Relaxed crystal structures

Si4C4O (P-3m1), relaxed in r2SCAN:
{"group": "P-3m1", "cell": {"a": 3.077, "c": 11.175}, "sites": [["O", "1a", 0, 0, 0], ["Si", "2c", 0, 0, 0.1454], ["C", "2d", "1/3", "2/3", 0.1998], ["Si", "2d", "1/3", "2/3", 0.369], ["C", "2c", 0, 0, 0.4274]]}

Si4ON4 (Pmc21), relaxed in r2SCAN:
{"group": "Pmc2_1", "cell": {"a": 8.155, "b": 5.559, "c": 4.886}, "sites": [["Si", "4c", 0.1954, 0.1471, 0.2815], ["Si", "4c", 0.3539, 0.6473, 0.281], ["N", "4c", 0.2486, 0.1201, 0.6214], ["N", "4c", 0.2967, 0.6209, 0.6223], ["O", "2a", 0, 0.189, 0.2443]]}
